Relaxed structures from a DFT study of these cases:
- As in place of one Si atom in the top plane of the Si/Ti-terminated C54-TiSi2(131) surface; axes a < b < c
- As in place of one Si atom 0.5 Å below the Si/Ti-terminated C54-TiSi2(131) surface; axes a < b < c
- As in place of one Si atom 2.8 Å below the Si/Ti-terminated C54-TiSi2(131) surface; axes a < b < c
- As in place of one Si atom 4.6 Å below the Si/Ti-terminated C54-TiSi2(131) surface; axes a < b < c

They can include metastable forms, forms that only their symmetry keeps from distorting, and reference structures, such as a clean host or a free molecule. Many lattices were held, and may come from another functional. Learned potentials proposed many of the starting structures, and made any amorphous part.

A slab (1 As, 39 Si and 20 Ti atoms), relaxed in rev-vdW-DF2 with the first 18 atoms held:
60
Lattice="8.3057 0 0 -4.139 8.8658 0 0 0 23.3" pbc="T T F"
Si -1.577 3.965 5.5
Si 1.216 3.954 5.54
Ti 3.972 3.96 5.52
Ti -2.25 8.393 5.52
Si 0.507 8.398 5.5
Si 3.299 8.387 5.54
Si 0.493 1.588 6.075
Si 3.285 1.577 6.115
Ti 6.042 1.582 6.095
Ti -0.18 6.015 6.095
Si 2.576 6.021 6.075
Si 5.368 6.01 6.115
Ti -0.194 3.316 7.821
Si 2.562 3.321 7.801
Si 5.355 3.31 7.841
Si -0.868 7.743 7.841
Ti 1.889 7.749 7.821
Si 4.646 7.754 7.801
Si 4.608 0.957 8.324
Si -1.615 5.389 8.321
Ti 1.866 0.94 8.366
Si 7.421 0.932 8.387
Si 1.201 5.363 8.382
Ti 3.948 5.373 8.363
Si 1.182 2.661 10.135
Ti 3.946 2.673 10.105
Si 6.705 2.671 10.097
Ti -2.273 7.106 10.099
Si 0.48 7.101 10.096
Si 3.272 7.096 10.128
Si 0.474 0.304 10.68
Si 3.248 0.296 10.681
Ti 6.01 0.296 10.679
Ti -0.212 4.727 10.683
Si 2.544 4.736 10.658
Si 5.337 4.734 10.685
Ti -0.222 2.035 12.438
Si 2.541 2.024 12.391
Si 5.336 2.02 12.436
Si -0.871 6.437 12.446
Ti 1.876 6.454 12.43
Si 4.638 6.483 12.379
Ti 3.923 4.1 12.944
Si 0.474 8.523 12.899
Si 1.211 4.048 13.032
Si -1.651 4.088 12.952
Si 3.283 8.501 13.01
Ti -2.265 8.522 13.064
Si 0.396 5.837 14.641
Ti 3.915 1.359 14.654
Si 6.56 1.437 14.679
Si 1.188 1.45 14.72
Si 3.31 5.806 14.713
Ti -2.279 5.872 14.667
Ti -0.285 3.457 15.226
Si 2.542 3.497 15.248
Ti 1.813 7.865 15.182
Si 4.448 7.964 15.185
Si 5.241 3.526 15.258
As -0.922 7.928 15.486

A slab (1 As, 39 Si and 20 Ti atoms), relaxed in rev-vdW-DF2 with the first 18 atoms held:
60
Lattice="8.3057 0 0 -4.139 8.8658 0 0 0 23.3" pbc="T T F"
Si -1.577 3.965 5.5
Si 1.216 3.954 5.54
Ti 3.972 3.96 5.52
Ti -2.25 8.393 5.52
Si 0.507 8.398 5.5
Si 3.299 8.387 5.54
Si 0.493 1.588 6.075
Si 3.285 1.577 6.115
Ti 6.042 1.582 6.095
Ti -0.18 6.015 6.095
Si 2.576 6.021 6.075
Si 5.368 6.01 6.115
Ti -0.194 3.316 7.821
Si 2.562 3.321 7.801
Si 5.355 3.31 7.841
Si -0.868 7.743 7.841
Ti 1.889 7.749 7.821
Si 4.646 7.754 7.801
Si 4.609 0.955 8.322
Si -1.613 5.389 8.326
Ti 1.862 0.94 8.368
Si 7.423 0.929 8.387
Si 1.199 5.365 8.377
Ti 3.949 5.375 8.36
Si 1.18 2.664 10.132
Ti 3.95 2.67 10.1
Si 6.712 2.662 10.104
Ti -2.277 7.11 10.101
Si 0.484 7.096 10.091
Si 3.27 7.097 10.131
Si 0.463 0.31 10.689
Si 3.257 0.293 10.673
Ti 6.005 0.289 10.679
Ti -0.214 4.729 10.68
Si 2.546 4.737 10.653
Si 5.344 4.733 10.685
Si 2.572 2.042 12.339
Si 5.352 2 12.449
Si -0.886 6.443 12.45
Ti 1.863 6.454 12.421
Si 4.629 6.484 12.372
Ti -0.188 2.006 12.513
Si -1.637 4.069 12.934
Ti 3.941 4.097 12.935
Si 0.444 8.506 12.933
Si 1.229 4.058 13.017
Ti -2.302 8.545 13.014
Si 3.274 8.472 13.075
Ti 3.896 1.376 14.642
Si 6.505 1.411 14.714
Ti -2.297 5.815 14.653
Si 0.365 5.824 14.673
Si 3.306 5.83 14.667
As 1.241 1.342 14.932
Ti -0.266 3.396 15.192
Si 2.604 3.551 15.233
Ti 1.806 7.852 15.234
Si 5.236 3.493 15.27
Si 4.522 7.827 15.342
Si -0.897 7.88 15.254

A slab (1 As, 39 Si and 20 Ti atoms), relaxed in rev-vdW-DF2 with the first 18 atoms held:
60
Lattice="8.3057 0 0 -4.139 8.8658 0 0 0 23.3" pbc="T T F"
Si -1.577 3.965 5.5
Si 1.216 3.954 5.54
Ti 3.972 3.96 5.52
Ti -2.25 8.393 5.52
Si 0.507 8.398 5.5
Si 3.299 8.387 5.54
Si 0.493 1.588 6.075
Si 3.285 1.577 6.115
Ti 6.042 1.582 6.095
Ti -0.18 6.015 6.095
Si 2.576 6.021 6.075
Si 5.368 6.01 6.115
Ti -0.194 3.316 7.821
Si 2.562 3.321 7.801
Si 5.355 3.31 7.841
Si -0.868 7.743 7.841
Ti 1.889 7.749 7.821
Si 4.646 7.754 7.801
Si 4.605 0.957 8.324
Si -1.614 5.392 8.323
Ti 1.864 0.939 8.368
Si 7.431 0.921 8.368
Si 1.201 5.363 8.385
Ti 3.948 5.374 8.368
Si 6.734 2.677 10.032
Si 1.188 2.661 10.131
Ti 3.959 2.668 10.119
Ti -2.275 7.107 10.105
Si 0.486 7.101 10.096
Si 3.266 7.095 10.137
Si 0.455 0.304 10.677
Si 3.244 0.292 10.69
Ti 6.008 0.302 10.693
Ti -0.209 4.725 10.69
Si 2.548 4.732 10.669
Si 5.343 4.737 10.687
Si 2.473 2.047 12.38
Si -0.908 6.438 12.434
Ti 1.877 6.45 12.449
Si 4.621 6.467 12.388
Ti -0.219 2.022 12.463
As 5.353 1.998 12.473
Si -1.584 4.112 12.963
Ti 3.931 4.081 12.969
Si 0.408 8.428 12.982
Ti -2.296 8.529 12.973
Si 1.207 4.065 13.074
Si 3.299 8.478 13.088
Ti 3.938 1.374 14.635
Ti -2.292 5.803 14.671
Si 3.313 5.817 14.737
Si 0.344 5.86 14.686
Si 1.241 1.394 14.751
Si 6.607 1.407 14.827
Ti -0.267 3.437 15.24
Ti 1.799 7.857 15.237
Si 2.546 3.471 15.269
Si 5.238 3.496 15.322
Si -3.691 7.913 15.264
Si -1 7.943 15.297

A slab (1 As, 39 Si and 20 Ti atoms), relaxed in rev-vdW-DF2 with the first 18 atoms held:
60
Lattice="8.3057 0 0 -4.139 8.8658 0 0 0 23.3" pbc="T T F"
Si -1.577 3.965 5.5
Si 1.216 3.954 5.54
Ti 3.972 3.96 5.52
Ti -2.25 8.393 5.52
Si 0.507 8.398 5.5
Si 3.299 8.387 5.54
Si 0.493 1.588 6.075
Si 3.285 1.577 6.115
Ti 6.042 1.582 6.095
Ti -0.18 6.015 6.095
Si 2.576 6.021 6.075
Si 5.368 6.01 6.115
Ti -0.194 3.316 7.821
Si 2.562 3.321 7.801
Si 5.355 3.31 7.841
Si -0.868 7.743 7.841
Ti 1.889 7.749 7.821
Si 4.646 7.754 7.801
Si 4.606 0.958 8.33
Si -1.595 5.405 8.267
Ti 1.865 0.939 8.371
Si 7.429 0.917 8.359
Si 1.203 5.362 8.38
Ti 3.954 5.372 8.393
Si 6.763 2.609 10.075
Si 1.183 2.654 10.141
Ti 3.948 2.688 10.116
Ti -2.275 7.097 10.108
Si 0.478 7.094 10.104
Si 3.248 7.106 10.143
Si 0.456 0.299 10.677
Si 3.253 0.301 10.698
Ti 5.999 0.293 10.693
Ti -0.233 4.72 10.69
Si 2.468 4.742 10.672
As 5.34 4.733 10.716
Si 2.545 2.05 12.399
Ti -0.207 2.027 12.455
Si 5.345 1.997 12.487
Si -0.869 6.439 12.49
Ti 1.874 6.46 12.473
Si 4.582 6.523 12.477
Si -1.616 4.054 13.007
Ti 3.928 4.111 12.962
Ti -2.297 8.541 12.967
Si 0.436 8.508 12.953
Si 1.204 4.06 13.081
Si 3.257 8.525 13.069
Si 1.227 1.39 14.743
Ti 3.937 1.38 14.672
Si 6.572 1.434 14.71
Ti -2.287 5.811 14.672
Si 0.35 5.855 14.696
Si 3.313 5.809 14.786
Ti 1.802 7.867 15.242
Ti -0.268 3.43 15.264
Si 2.529 3.479 15.269
Si 5.216 3.518 15.302
Si -0.994 7.946 15.286
Si 4.61 7.912 15.254
